Relaxed structures from a DFT study of Fe on Si's site in SiO2 (P3221)

They can include metastable forms and reference structures, such as a clean host or a free molecule. Learned potentials proposed many of the starting structures, and made any amorphous part.

A periodic cell (FeO96Si47, charge -2, net moment 4 μB), relaxed in HSE06:
144
Lattice="-12.2981 4.2602 0 -2.4596 -12.7805 0 7.3788 4.2602 10.8321" pbc="T T T"
Si -6.011 -10.517 0.003
Si -8.492 2.326 0.038
O -4.564 -10.193 0.625
O -12.031 -5.985 0.571
O -9.578 -1.813 0.648
O -4.628 -1.768 0.643
O -6.965 2.322 0.612
O -7.117 -6.011 0.663
O -2.216 -5.997 0.682
O -11.971 2.392 0.664
O -4.663 -6.77 1.135
O -7.093 -2.502 1.138
O -2.156 -2.543 1.11
O -9.575 -6.735 1.158
O -12.053 -2.501 1.152
O -9.453 1.686 1.212
O -4.504 1.733 1.195
O -2.105 -10.816 1.327
Si -11.06 -6.488 1.74
Si -3.606 -10.672 1.834
Si -6.101 -6.505 1.809
Si -1.194 -6.5 1.824
Si -8.542 -2.264 1.795
Si -3.588 -2.261 1.781
Si -5.991 1.913 1.794
Si -10.915 1.96 1.8
O -1.694 0.707 2.402
O -6.617 -7.877 2.472
O -11.547 -7.823 2.489
O -1.738 -7.838 2.527
O -9.027 -3.639 2.465
O -4.13 -3.61 2.472
O -6.481 0.541 2.483
O -11.422 0.589 2.492
O -6.001 -5.367 2.943
O -10.974 -5.335 2.886
O -8.453 -1.128 2.936
O -3.474 -1.125 2.921
O 1.403 -1.147 2.94
O -5.972 3.054 2.934
O -3.654 -9.582 3.028
O -1.062 -5.365 2.962
Si -7.551 -8.562 3.596
Si -9.995 -4.277 3.587
Si -0.099 -4.26 3.624
Si -5.065 -4.246 3.626
Si -7.495 -0.019 3.603
Si -2.561 0.028 3.573
Si -9.993 4.261 3.611
Si -2.666 -8.487 3.677
O -8.568 -7.483 4.218
O -1.015 -3.096 4.246
O -8.425 1.143 4.221
O -10.876 -3.123 4.282
O -6.004 -3.117 4.282
O -3.514 1.109 4.288
O 1.349 1.085 4.324
O -3.588 -7.384 4.377
O -9.078 -4.966 4.716
O -1.535 -0.57 4.659
O -1.698 -9.174 4.772
O -4.135 -4.894 4.758
O 0.797 -4.904 4.802
O -6.613 -0.634 4.792
O -9.038 3.624 4.753
O -4.153 3.601 4.751
Si -8.557 -6.344 5.364
Si -6.036 -1.99 5.447
Si -1.073 -1.937 5.37
Si -8.512 2.246 5.394
Si -3.623 2.245 5.43
Si 1.275 2.24 5.443
Si 1.327 -6.279 5.454
Si -3.675 -6.234 5.52
O -7.074 -6.183 5.92
O -4.567 -1.69 6.005
O 0.391 -1.728 6.017
O -2.183 -6.022 6.096
O -9.534 -1.763 6.127
O -7.064 2.478 6.054
O -2.179 2.518 6.087
O 2.73 2.497 6.086
O -2.073 -2.331 6.536
O -7.101 5.997 6.55
O 0.281 -6.792 6.568
O -7.055 -2.454 6.603
O 2.792 -2.518 6.563
O -4.63 1.734 6.582
O 0.27 1.775 6.615
O -4.678 -6.727 6.665
Si -6.2 -6.599 7.248
Si -1.165 -6.524 7.232
Si -3.579 -2.328 7.157
Si 1.34 -2.251 7.209
Si -6.087 1.952 7.23
Si 3.768 2.014 7.224
Si -8.49 -2.234 7.285
Si -1.186 2.026 7.259
O -3.993 -3.763 7.576
O -4.213 4.668 7.698
O -1.68 -7.9 7.888
O -9.018 -3.63 7.875
O 0.795 -3.613 7.867
O -6.613 0.571 7.858
O -1.715 0.647 7.886
O 3.259 0.64 7.892
O -3.542 -1.198 8.349
O -1.034 -5.409 8.38
O 3.808 -5.357 8.433
O 1.408 -1.128 8.367
O -6.055 3.025 8.429
O -1.102 3.146 8.412
O 3.873 3.139 8.369
O -6.435 -5.658 8.459
Si 2.383 -8.535 9.037
Fe -5.206 -4.254 9.024
Si -0.128 -4.261 9.028
Si -2.649 -0.055 9.006
Si 2.307 0.026 9.035
Si -5.069 4.188 8.971
Si -7.548 0.046 9.074
Si -0.182 4.308 9.056
O 3.793 -3.012 9.599
O -6.403 -2.837 9.617
O 1.358 1.172 9.648
O 1.454 -7.396 9.701
O -1.054 -3.134 9.689
O -3.589 1.064 9.691
O -5.998 5.312 9.656
O -1.1 5.451 9.68
O -4.118 3.585 10.134
O 0.808 -4.898 10.18
O -1.675 -0.638 10.157
O 3.199 -0.568 10.239
O 5.737 3.577 10.189
O 0.767 3.658 10.2
O -6.677 -0.384 10.356
O -3.997 -4.759 10.47
Si -1.185 -2.012 10.831
Si 3.728 -1.973 10.829
Si -6.171 -1.883 10.818
Si -3.65 2.21 10.819
Si 6.277 2.191 10.796
Si 1.294 2.277 10.825

A periodic cell (FeO96Si47, charge -1, net moment 5 μB), relaxed in HSE06:
144
Lattice="-12.2981 4.2602 0 -2.4596 -12.7805 0 7.3788 4.2602 10.8321" pbc="T T T"
Si -11.008 -1.958 0.024
Si -6.073 -1.996 0.016
Si -8.553 2.242 0.014
O -12.025 -6.074 0.649
O -7.097 2.526 0.64
O -4.642 -10.262 0.656
O -7.072 -6.034 0.654
O -2.165 -6.035 0.656
O -4.628 -1.758 0.678
O -9.554 -1.7 0.658
O -12.005 2.462 0.661
O -2.185 -11.012 1.142
O -9.542 -6.759 1.14
O -2.173 -2.531 1.129
O -4.643 1.775 1.111
O -4.616 -6.783 1.156
O -12.002 -2.473 1.19
O -7.101 -2.467 1.164
O -9.523 1.697 1.18
Si -3.626 -10.763 1.806
Si -10.995 -6.534 1.792
Si -6.068 -6.534 1.806
Si -1.163 -6.506 1.828
Si -3.604 -2.267 1.819
Si -8.556 -2.224 1.805
Si -10.978 1.97 1.805
Si -6.085 2.013 1.783
O -9.073 -3.606 2.447
O -11.468 0.574 2.43
O -6.618 0.636 2.421
O -11.482 -7.905 2.482
O -6.578 -7.916 2.455
O -1.677 -7.874 2.5
O -4.136 -3.638 2.471
O -1.672 0.645 2.469
O -10.924 -5.393 2.933
O -3.553 -9.633 2.955
O -5.998 -5.415 2.957
O -1.1 -5.373 2.972
O 1.409 -1.155 2.951
O -8.511 -1.098 2.953
O -3.487 -1.145 2.962
O -5.992 3.116 2.955
Si -7.509 -8.539 3.613
Si -2.63 -8.507 3.639
Si -9.994 -4.261 3.595
Si -0.126 -4.254 3.596
Si -5.101 -4.249 3.615
Si -7.561 0.032 3.587
Si -2.568 -0.015 3.644
Si -9.977 4.25 3.621
O -6.093 -3.127 4.194
O -1.003 -3.052 4.179
O -8.475 1.19 4.232
O -8.438 -7.397 4.263
O -3.57 -7.38 4.297
O -10.938 -3.144 4.266
O -3.524 1.111 4.287
O 1.375 1.132 4.25
O -9.053 -4.899 4.738
O -6.662 -0.606 4.742
O -1.711 -9.164 4.791
O -4.189 -4.883 4.784
O 0.789 -4.894 4.76
O -1.599 -0.61 4.781
O -4.12 3.608 4.764
O -9.054 3.656 4.804
Si -8.538 -6.267 5.409
Si 1.294 -6.273 5.414
Si -6.063 -1.979 5.353
Si -1.021 -1.99 5.408
Si -3.602 2.237 5.435
Si 1.278 2.235 5.424
Si -8.502 2.276 5.424
Si -3.666 -6.248 5.452
O -4.592 -1.714 5.845
O 0.501 -1.727 5.922
O -7.029 2.511 6.029
O -7.106 -6.017 6.092
O -2.203 -6.014 6.077
O -9.552 -1.788 6.062
O -2.151 2.494 6.078
O 2.727 2.495 6.077
O -7.064 -2.476 6.538
O -7.108 6.019 6.547
O -4.668 -6.765 6.607
O 0.269 -6.749 6.562
O -1.837 -2.56 6.629
O 2.859 -2.496 6.634
O 0.285 1.718 6.584
O -4.603 1.77 6.607
Si -1.175 -6.486 7.222
Fe -3.559 -2.358 7.221
Si -8.507 -2.266 7.198
Si 1.364 -2.235 7.185
Si -6.07 1.99 7.222
Si -1.165 1.973 7.246
Si 3.755 2.015 7.222
Si -6.126 -6.56 7.258
O -4.246 -3.95 7.814
O 0.812 -3.601 7.837
O -6.612 0.611 7.837
O -4.189 4.795 7.809
O -1.67 -7.869 7.882
O -9.011 -3.649 7.86
O -1.704 0.619 7.906
O 3.259 0.644 7.897
O -1.071 -5.36 8.366
O 3.833 -5.411 8.365
O 1.383 -1.115 8.35
O -6.042 3.082 8.413
O -1.057 3.118 8.381
O 3.852 3.146 8.366
O -6.137 -5.559 8.521
O -3.6 -1.141 8.598
Si 2.342 -8.51 9.019
Si -5.148 -4.372 9.035
Si -0.137 -4.21 8.992
Si -7.517 -0.022 9.009
Si 2.316 0 9.035
Si -5.101 4.24 9.019
Si -0.136 4.263 9.029
Si -2.635 0 9.09
O -6.02 5.408 9.639
O 1.41 -7.361 9.652
O -6.053 -3.181 9.662
O -1.058 -3.075 9.659
O 3.853 -3.149 9.679
O 1.388 1.13 9.704
O -3.526 1.205 9.701
O -1.078 5.389 9.682
O 0.795 -4.859 10.147
O -6.581 -0.654 10.156
O 3.244 -0.652 10.181
O -1.627 -0.548 10.25
O 0.811 3.64 10.177
O 5.708 3.635 10.193
O -4.175 3.674 10.211
O -4.236 -4.919 10.264
Si 1.301 -6.238 10.805
Si -6.084 -2.045 10.8
Si -1.151 -1.968 10.828
Si 3.768 -2.028 10.83
Si 6.225 2.244 10.822

A periodic cell (FeO96Si47, net moment 4 μB), relaxed in HSE06:
144
Lattice="-12.2981 4.2602 0 -2.4596 -12.7805 0 7.3788 4.2602 10.8321" pbc="T T T"
Si -6.045 -10.519 0.005
Si -8.493 -6.299 0.037
O -4.586 -10.293 0.649
O -11.813 -6.208 0.596
O -2.169 -6.065 0.564
O -7.026 -6.025 0.638
O -4.639 -1.764 0.65
O -7.081 2.524 0.637
O -9.561 -1.78 0.657
O -12.002 2.52 0.652
O -12.025 -2.532 1.141
O -7.096 -2.511 1.147
O -2.17 -2.477 1.145
O -9.539 1.783 1.148
O -4.594 -6.766 1.171
O -4.614 1.781 1.152
O -9.406 -6.836 1.257
O -2.104 -10.955 1.398
Si -6.046 -6.521 1.821
Si -1.189 -6.53 1.761
Si -8.542 -2.266 1.808
Si -3.621 -2.251 1.802
Si -10.992 2.008 1.799
Si -6.072 2.02 1.792
Si -3.633 -10.731 1.875
Si -10.887 -6.628 1.853
O -1.708 -7.894 2.438
O -11.504 0.613 2.418
O -6.599 0.641 2.433
O -11.443 -7.978 2.514
O -6.568 -7.894 2.477
O -9.058 -3.641 2.463
O -4.121 -3.632 2.458
O -1.705 0.658 2.479
O -1.122 -5.375 2.886
O -3.647 -9.592 3.017
O -10.89 -5.457 2.96
O -5.979 -5.398 2.975
O 1.373 -1.151 2.975
O -8.448 -1.138 2.956
O -3.546 -1.136 2.964
O -5.992 3.13 2.958
Si -7.514 -8.525 3.622
Si -2.631 -8.496 3.617
Si -9.991 -4.289 3.606
Si -0.162 -4.271 3.558
Si -5.057 -4.248 3.619
Si -7.515 0.005 3.598
Si -2.619 -0.002 3.627
Si -9.989 4.234 3.642
O -10.98 -3.184 4.229
O -1.066 -3.117 4.219
O -8.456 -7.39 4.268
O -3.516 -7.326 4.266
O -6.004 -3.111 4.251
O -8.459 1.131 4.257
O -3.567 1.11 4.298
O 1.386 1.134 4.262
O 0.748 -4.933 4.711
O -6.563 -0.608 4.748
O -1.69 -9.149 4.753
O -9.053 -4.887 4.773
O -4.133 -4.849 4.796
O -1.655 -0.625 4.759
O -9.096 3.611 4.827
O -4.141 3.616 4.788
Si -8.537 -6.267 5.422
Si 1.268 -6.304 5.368
Si -3.609 -6.228 5.437
Si -6.068 -1.99 5.409
Si -1.124 -2.006 5.387
Si -8.541 2.232 5.431
Si -3.632 2.238 5.447
Si 1.294 2.26 5.413
O -9.557 -1.813 5.969
O 0.33 -1.773 6.035
O -7.086 -6.026 6.07
O -2.164 -5.987 6.099
O -4.615 -1.779 6.068
O -7.084 2.494 6.058
O -2.183 2.466 6.103
O 2.744 2.509 6.067
O -2.127 -2.503 6.542
O -4.622 -6.77 6.567
O 0.289 -6.769 6.56
O -7.097 -2.46 6.557
O 2.769 -2.545 6.596
O -4.639 1.746 6.606
O 0.288 1.765 6.573
O -7.092 6.022 6.574
Si -6.072 -6.53 7.218
Si -1.151 -6.52 7.234
Si -3.578 -2.284 7.197
Si 1.312 -2.261 7.22
Si -8.569 -2.249 7.164
Si -6.097 2.002 7.232
Si -1.154 1.99 7.25
Si 3.755 2.013 7.221
O -4.036 -3.702 7.81
O -9.057 -3.621 7.847
O -1.676 -7.903 7.866
O 0.771 -3.629 7.866
O -6.644 0.633 7.88
O -1.633 0.608 7.923
O 3.244 0.637 7.88
O -4.133 4.875 7.869
O 3.709 -5.341 8.278
O -5.974 -5.407 8.368
O -1.048 -5.426 8.413
O -3.502 -1.177 8.368
O 1.379 -1.125 8.364
O -6.025 3.131 8.379
O -1.084 3.125 8.394
O 3.838 3.137 8.374
Si 2.324 -8.51 9.013
Si -5.022 -4.254 8.962
Si -0.124 -4.27 9.041
Si 4.611 -4.207 8.965
Si 2.293 0.023 9.027
Si -5.067 4.25 9.026
Si -0.153 4.272 9.032
Si -2.586 -0.044 9.051
O -5.977 -3.038 9.438
O 3.696 -3.027 9.569
O 1.349 1.17 9.647
O 1.395 -7.379 9.68
O -1.067 -3.148 9.702
O -3.542 1.086 9.687
O -5.985 5.392 9.686
O -1.081 5.429 9.66
O -4.151 -4.852 10.184
O 0.837 -4.874 10.186
O -1.69 -0.675 10.237
O -6.884 -0.563 10.225
O 3.198 -0.573 10.224
O -4.133 3.599 10.167
O 5.73 3.641 10.157
O 0.77 3.658 10.205
Fe -6.064 -1.969 10.83
Si 3.724 -1.981 10.802
Si -3.625 2.223 10.827
Si 1.287 2.267 10.829
Si 6.229 2.267 10.826
Si -1.158 6.547 10.821

A periodic cell (FeO96Si47, charge +1, net moment 3 μB), relaxed in HSE06:
144
Lattice="-12.2981 4.2602 0 -2.4596 -12.7805 0 7.3788 4.2602 10.8321" pbc="T T T"
Si -13.446 -6.25 0.011
Si -8.553 -6.262 0.029
Si -3.61 -6.261 0.007
Si -10.997 -2.011 0.006
Si -8.558 2.277 0.027
O -4.619 -10.289 0.644
O -7.089 -6.029 0.65
O -9.537 -1.766 0.644
O -4.631 -1.753 0.619
O -7.08 2.484 0.622
O -11.996 2.552 0.625
O -11.999 -6.008 0.669
O -2.161 -6.021 0.665
O -2.162 -2.465 1.127
O -4.628 1.76 1.134
O -2.159 -11.021 1.159
O -9.553 -6.763 1.186
O -4.623 -6.761 1.159
O -11.994 -2.501 1.175
O -7.08 -2.508 1.16
O -9.547 1.822 1.207
Si -3.611 -10.786 1.805
Si -11.007 -6.511 1.835
Si -6.075 -6.52 1.805
Si -1.151 -6.519 1.817
Si -8.533 -2.262 1.805
Si -3.616 -2.243 1.776
Si -6.078 1.997 1.793
Si -11.023 2.051 1.805
O -9.046 -3.644 2.449
O -4.125 -3.629 2.425
O 0.735 -3.602 2.403
O -6.595 0.616 2.435
O -11.543 -7.881 2.483
O -6.592 -7.897 2.451
O -1.671 -7.893 2.476
O -1.674 0.619 2.451
O -3.555 -1.133 2.941
O -6.003 3.12 2.946
O -3.538 -9.665 2.966
O -10.924 -5.387 2.992
O -5.992 -5.396 2.961
O -1.071 -5.408 2.989
O -8.46 -1.145 2.967
O 1.328 -1.116 2.986
Si -7.531 -8.525 3.603
Si -2.6 -8.538 3.618
Si -9.961 -4.265 3.619
Si -5.058 -4.245 3.582
Si -0.153 -4.231 3.583
Si -7.518 -0.003 3.605
Si -2.622 -0.001 3.6
Si -10.016 4.265 3.637
O -8.453 1.135 4.248
O -3.563 1.137 4.235
O -8.466 -7.387 4.251
O -3.541 -7.404 4.287
O -10.869 -3.097 4.279
O -5.984 -3.119 4.252
O -1.093 -3.128 4.275
O 1.344 1.133 4.301
O -4.115 -4.881 4.745
O 0.852 -4.818 4.714
O -1.678 -9.138 4.797
O -9.027 -4.885 4.775
O -6.581 -0.624 4.762
O -1.704 -0.627 4.77
O -9.079 3.625 4.781
O -4.138 3.635 4.762
Si 1.442 -6.159 5.341
Si -8.525 -6.275 5.415
Si -3.665 -6.265 5.398
Si -6.047 -1.995 5.409
Si -1.166 -1.993 5.42
Si -8.542 2.246 5.412
Si -3.632 2.248 5.401
Si 1.287 2.257 5.449
O -2.109 -5.963 5.977
O -4.589 -1.755 6.042
O -9.433 -1.677 6.027
O -2.172 2.473 6.045
O -7.062 -6.053 6.058
O 0.292 -1.736 6.054
O -7.099 2.498 6.072
O 2.746 2.505 6.079
O -4.587 -6.715 6.622
O 0.427 -6.611 6.581
O -7.03 -2.5 6.588
O -2.148 -2.504 6.597
O 2.74 -2.536 6.557
O -4.633 1.758 6.563
O 0.285 1.8 6.63
O -7.079 6.022 6.572
Si -6.075 -6.511 7.244
Fe -1.138 -6.549 7.221
Si -3.613 -2.262 7.221
Si 1.297 -2.254 7.199
Si -8.483 -2.236 7.219
Si -6.079 2.009 7.221
Si -1.201 1.968 7.224
Si 3.766 1.997 7.221
O -4.136 -3.652 7.846
O -9.08 -3.606 7.813
O 0.73 -3.645 7.821
O -1.867 -7.935 7.86
O -6.585 0.631 7.88
O -1.699 0.578 7.855
O 3.245 0.622 7.871
O -4.093 4.88 7.886
O -6.022 -5.38 8.388
O 3.863 -5.402 8.397
O -3.564 -1.164 8.4
O 1.394 -1.169 8.384
O -5.993 3.138 8.37
O -1.209 3.071 8.416
O 3.836 3.135 8.364
O -1.159 -5.416 8.466
Si 2.321 -8.506 8.993
Si -5.07 -4.246 9.022
Si -0.121 -4.218 9.045
Si -7.51 0.01 9.042
Si -2.628 -0.02 9.034
Si 2.318 -0.014 9.027
Si -5.053 4.261 9.03
Si -0.306 4.193 9.1
O 1.374 -7.375 9.645
O -5.984 -3.098 9.673
O -1.095 -3.136 9.697
O 3.84 -3.119 9.68
O -3.548 1.128 9.681
O 1.365 1.116 9.667
O -5.979 5.416 9.661
O -1.172 5.374 9.728
O 5.725 3.663 10.142
O -4.124 -4.878 10.168
O 0.804 -4.895 10.157
O -6.583 -0.605 10.208
O -1.687 -0.637 10.191
O 3.251 -0.622 10.191
O -4.137 3.628 10.195
O 0.738 3.606 10.163
Si 1.315 -6.278 10.825
Si 1.295 2.234 10.823
Si 6.233 2.286 10.806

A periodic cell (FeO96Si47, charge +1, net moment 3 μB), relaxed in HSE06:
144
Lattice="-12.2981 4.2602 0 -2.4596 -12.7805 0 7.3788 4.2602 10.8321" pbc="T T T"
Si -8.487 -6.286 0.003
Si -10.984 -1.994 0.007
Si -8.531 2.248 0.023
O -4.593 -10.307 0.589
O -11.874 -6.164 0.627
O -2.155 -6.057 0.575
O -7.036 -6.032 0.639
O -4.626 -1.759 0.635
O -12.002 2.515 0.639
O -9.539 -1.747 0.662
O -7.078 2.496 0.66
O -2.118 -11.074 1.233
O -9.442 -6.846 1.191
O -4.591 -6.74 1.191
O -12.004 -2.499 1.152
O -7.081 -2.506 1.153
O -2.166 -2.491 1.153
O -9.549 1.751 1.166
O -4.602 1.778 1.161
Si -3.672 -10.765 1.811
Si -6.054 -6.512 1.827
Si -1.169 -6.509 1.772
Si -8.526 -2.253 1.811
Si -3.623 -2.253 1.796
Si -11.008 1.997 1.801
Si -6.059 2.007 1.814
Si -10.869 -6.63 1.869
O -1.675 -7.897 2.421
O 0.758 -3.64 2.435
O -11.469 -7.97 2.487
O -6.558 -7.897 2.473
O -9.054 -3.632 2.455
O -4.141 -3.626 2.455
O -6.57 0.629 2.465
O -1.675 0.63 2.451
O -3.541 -9.633 2.928
O -10.88 -5.444 2.942
O -1.131 -5.381 2.92
O -6.007 -5.386 2.978
O -8.439 -1.137 2.971
O -3.544 -1.13 2.953
O 1.362 -1.144 2.962
O -5.984 3.133 2.963
Si -7.507 -8.518 3.621
Si -2.599 -8.5 3.597
Si -9.982 -4.27 3.604
Si -0.177 -4.268 3.589
Si -5.068 -4.247 3.619
Si -7.511 0.005 3.618
Si -2.61 -0.008 3.618
Si -9.999 4.232 3.636
O -3.538 -7.37 4.242
O -10.975 -3.172 4.228
O 1.377 1.147 4.23
O -8.448 -7.373 4.251
O -6.003 -3.114 4.277
O -1.093 -3.131 4.263
O -8.455 1.142 4.258
O -3.533 1.141 4.257
O -1.678 -9.148 4.745
O 0.757 -4.923 4.727
O -9.059 -4.882 4.773
O -4.13 -4.872 4.773
O -6.583 -0.609 4.787
O -1.661 -0.627 4.76
O -9.093 3.623 4.813
O -4.137 3.629 4.793
Si -8.537 -6.262 5.417
Si -3.612 -6.255 5.408
Si 1.273 -6.298 5.375
Si -6.074 -1.992 5.43
Si -1.141 -2.004 5.413
Si -8.538 2.245 5.43
Si -3.623 2.244 5.432
Si 1.299 2.257 5.404
O -9.549 -1.815 5.982
O 0.318 -1.765 6.047
O 2.755 2.492 6.045
O -7.089 -6.009 6.075
O -2.161 -6.023 6.059
O -4.621 -1.763 6.086
O -7.083 2.509 6.063
O -2.176 2.475 6.091
O -4.622 -6.758 6.562
O 0.295 -6.77 6.565
O -7.084 -2.47 6.598
O -2.145 -2.478 6.586
O 2.772 -2.526 6.599
O -4.638 1.728 6.577
O 0.292 1.765 6.561
O -7.087 6.008 6.564
Si -6.073 -6.527 7.209
Si -1.156 -6.525 7.216
Si -8.571 -2.267 7.174
Si 1.31 -2.259 7.221
Si -3.594 -2.234 7.23
Si -6.082 2.011 7.22
Si -1.149 1.998 7.238
Si 3.757 1.992 7.208
O -1.676 -7.9 7.867
O 3.24 -7.894 7.862
O -4.1 -3.617 7.903
O 0.786 -3.642 7.85
O -6.645 0.642 7.879
O -1.636 0.616 7.909
O 3.235 0.618 7.86
O -4.128 4.886 7.87
O 3.724 -5.365 8.308
O -5.976 -5.401 8.378
O -1.081 -5.405 8.375
O -3.537 -1.127 8.4
O 1.374 -1.14 8.382
O -5.993 3.121 8.381
O -1.082 3.128 8.387
O 3.835 3.112 8.365
Si 4.601 -4.194 8.94
Si 2.305 -8.531 9.012
Si -5.012 -4.304 9.018
Si -0.138 -4.268 9.01
Si 2.293 0.018 9.022
Si -5.061 4.261 9.029
Si -0.15 4.271 9.03
Si -2.583 -0.002 9.055
O -6.065 -3.119 9.592
O 3.711 -3.065 9.631
O 1.356 1.166 9.648
O 1.361 -7.399 9.661
O -1.065 -3.126 9.662
O -3.528 1.13 9.696
O -5.998 5.397 9.673
O -1.082 5.429 9.662
O -4.15 -4.866 10.24
O 0.803 -4.888 10.166
O -1.691 -0.654 10.233
O -6.802 -0.594 10.18
O 3.217 -0.578 10.208
O -4.124 3.639 10.183
O 5.709 3.64 10.171
O 0.771 3.657 10.203
Si 1.298 -6.274 10.806
Fe -6.061 -1.971 10.823
Si 3.734 -1.965 10.827
Si 1.295 2.268 10.826
Si 6.219 2.259 10.827

A periodic cell (FeO96Si47, net moment 4 μB), relaxed in HSE06:
144
Lattice="-12.2981 4.2602 0 -2.4596 -12.7805 0 7.3788 4.2602 10.8321" pbc="T T T"
Si -13.473 -6.263 0.03
Si -8.504 -6.257 0.006
Si -3.599 -6.285 -0.001
Si -11.01 -2.011 0.035
Si -6.072 -2.008 0.002
O -4.624 -10.209 0.621
O -12.006 -6.054 0.649
O -7.096 2.522 0.628
O -7.044 -6.08 0.65
O -2.153 -6.03 0.656
O -4.623 -1.771 0.657
O -9.552 -1.749 0.659
O -12.008 2.484 0.653
O -9.533 -6.756 1.143
O -2.167 -2.528 1.149
O -4.628 1.799 1.105
O -2.176 -10.938 1.219
O -4.59 -6.814 1.156
O -12.007 -2.501 1.205
O -7.089 -2.494 1.153
O -9.541 1.747 1.156
Si -3.654 -10.714 1.805
Si -6.041 -6.579 1.805
Si -10.984 -6.53 1.801
Si -1.168 -6.512 1.839
Si -8.539 -2.253 1.805
Si -3.612 -2.274 1.809
Si -10.991 1.994 1.805
Si -6.077 2.015 1.771
O -6.59 0.626 2.404
O -1.74 0.674 2.39
O -6.563 -7.954 2.454
O -11.487 -7.909 2.461
O -1.706 -7.874 2.505
O -9.055 -3.629 2.456
O -4.142 -3.644 2.466
O -11.501 0.615 2.453
O -3.607 -9.621 2.988
O -5.973 -5.461 2.959
O -10.915 -5.404 2.952
O -1.098 -5.375 2.982
O -3.515 -1.151 2.961
O -8.469 -1.124 2.951
O 1.391 -1.141 2.957
O -6.002 3.109 2.953
Si -7.517 -8.547 3.611
Si -9.984 -4.267 3.608
Si -5.089 -4.286 3.603
Si -0.135 -4.255 3.618
Si -7.514 0.008 3.575
Si -2.6 0.015 3.58
Si -9.97 4.252 3.614
Si -2.648 -8.511 3.651
O -8.442 -7.391 4.242
O -6.104 -3.185 4.198
O -8.432 1.147 4.241
O -3.581 -7.383 4.318
O -10.927 -3.142 4.268
O -1.042 -3.095 4.269
O -3.548 1.112 4.276
O 1.389 1.13 4.255
O -6.577 -0.64 4.714
O -1.568 -0.559 4.68
O -1.719 -9.171 4.792
O -9.046 -4.897 4.758
O -4.169 -4.875 4.791
O 0.803 -4.892 4.764
O -9.041 3.63 4.777
O -4.145 3.608 4.782
Si -6.083 -2.04 5.335
Si -8.538 -6.279 5.405
Si 1.306 -6.274 5.418
Si -1.03 -1.907 5.359
Si -3.613 2.236 5.429
Si 1.282 2.233 5.426
Si -8.497 2.254 5.411
Si -3.652 -6.245 5.457
O -4.555 -1.833 5.825
O 0.451 -1.698 5.957
O -7.037 2.497 6.041
O -7.098 -6.043 6.082
O -2.188 -5.998 6.078
O -9.536 -1.788 6.064
O -2.158 2.484 6.067
O 2.728 2.492 6.082
O -7.102 6.005 6.546
O -4.643 -6.718 6.641
O 0.282 -6.747 6.57
O -7.048 -2.468 6.556
O 2.828 -2.516 6.595
O -1.963 -2.303 6.619
O -4.601 1.742 6.603
O 0.281 1.705 6.577
Si -1.168 -6.5 7.221
Si -8.507 -2.265 7.21
Fe -3.593 -2.3 7.221
Si 1.356 -2.238 7.184
Si -6.065 1.983 7.221
Si -1.166 1.973 7.232
Si 3.76 2.006 7.221
Si -6.121 -6.554 7.258
O -4.406 -3.713 7.822
O 0.759 -3.6 7.8
O -6.589 0.594 7.839
O -4.157 4.812 7.847
O -1.678 -7.88 7.872
O -8.998 -3.652 7.865
O -1.719 0.609 7.886
O 3.268 0.632 7.896
O -1.092 -5.365 8.364
O 3.845 -5.411 8.374
O 1.401 -1.136 8.36
O -6.025 3.081 8.401
O -1.064 3.103 8.378
O 3.855 3.143 8.359
O -6.136 -5.501 8.485
O -3.516 -1.234 8.617
Si 2.342 -8.516 9.016
Si -0.147 -4.221 8.984
Si -7.511 -0.015 9.013
Si 2.326 -0.006 9.037
Si -5.085 4.224 9.031
Si -0.141 4.252 9.024
Si -5.215 -4.323 9.082
Si -2.573 -0.014 9.107
O 1.42 -7.358 9.65
O -1.075 -3.088 9.65
O 3.865 -3.128 9.66
O -3.538 1.114 9.728
O 1.383 1.124 9.683
O -6.004 5.383 9.665
O -1.086 5.378 9.678
O -6.113 -3.183 9.762
O 0.803 -4.852 10.124
O -4.179 -4.906 10.173
O -6.57 -0.633 10.166
O -1.57 -0.567 10.244
O 3.241 -0.646 10.2
O -4.158 3.615 10.201
O 0.803 3.63 10.174
O 5.704 3.62 10.186
Si 1.314 -6.224 10.791
Si 6.22 2.239 10.827
Si -1.169 6.508 10.823
